Relaxed structures: Ag(111) on Mo-ended MoC(0001) (tungsten carbide structure)

The metal film is strained to fit the substrate, and the learned potential PET-MAD placed it. DFT then relaxed the substrate's upper half and the film's two nearest planes, with the rest of the film rigid.

The substrate's slab alone (21 C and 21 Mo atoms), relaxed in r2SCAN+rVV10:
42
Lattice="-7.2649 2.5166 0 -5.8119 -5.0333 0 0 0 27.3801" pbc="T T F"
C -7.264 -4.193 5.5
C -11.623 -1.677 5.5
C -8.717 -1.677 5.5
C -5.811 -1.677 5.5
C -2.905 -1.677 5.5
C -7.264 0.84 5.5
C -4.358 0.84 5.5
Mo -5.812 -5.032 6.581
Mo -10.171 -2.516 6.581
Mo -7.265 -2.516 6.581
Mo -4.359 -2.516 6.581
Mo -8.718 0.001 6.581
Mo -5.812 0.001 6.581
Mo -2.906 0.001 6.581
C -7.265 -4.194 8.069
C -11.624 -1.678 8.069
C -8.718 -1.678 8.069
C -5.812 -1.678 8.069
C -2.906 -1.678 8.069
C -7.265 0.839 8.069
C -4.359 0.839 8.069
Mo -10.171 -2.516 9.434
Mo -7.265 -2.516 9.434
Mo -4.359 -2.516 9.434
Mo -8.718 0 9.434
Mo -5.812 0 9.434
Mo -2.906 0 9.434
Mo 0 0 9.434
C -7.266 -4.194 10.896
C -11.624 -1.677 10.896
C -8.719 -1.678 10.896
C -5.812 -1.677 10.896
C -2.907 -1.677 10.896
C -7.266 0.839 10.896
C -4.359 0.839 10.896
Mo -10.171 -2.516 12.217
Mo -7.265 -2.516 12.217
Mo -4.359 -2.516 12.217
Mo -8.718 0.001 12.217
Mo -5.812 0.001 12.217
Mo -2.906 0.001 12.217
Mo 0 0.001 12.217

The strained film alone (28 Ag atoms), relaxed in r2SCAN+rVV10:
28
Lattice="-7.2649 2.5166 0 -5.8119 -5.0333 0 0 0 27.3801" pbc="T T F"
Ag -6.707 -4.042 14.561
Ag -4.009 -2.963 14.561
Ag -8.991 -2.244 14.561
Ag -6.292 -1.166 14.561
Ag -3.594 -0.087 14.561
Ag -8.576 0.632 14.561
Ag -5.877 1.711 14.561
Ag -8.367 -3.794 16.886
Ag -5.669 -2.715 16.886
Ag -10.65 -1.996 16.886
Ag -2.97 -1.637 16.886
Ag -7.952 -0.917 16.886
Ag -5.253 0.161 16.886
Ag -7.537 1.959 16.886
Ag -5.049 -4.249 19.197
Ag -10.031 -3.53 19.197
Ag -7.332 -2.452 19.197
Ag -4.634 -1.373 19.197
Ag -9.616 -0.654 19.197
Ag -1.936 -0.295 19.197
Ag -6.917 0.424 19.197
Ag -6.71 -4.01 21.55
Ag -4.011 -2.931 21.55
Ag -8.993 -2.212 21.55
Ag -6.295 -1.134 21.55
Ag -3.596 -0.055 21.55
Ag -8.578 0.664 21.55
Ag -5.879 1.743 21.55
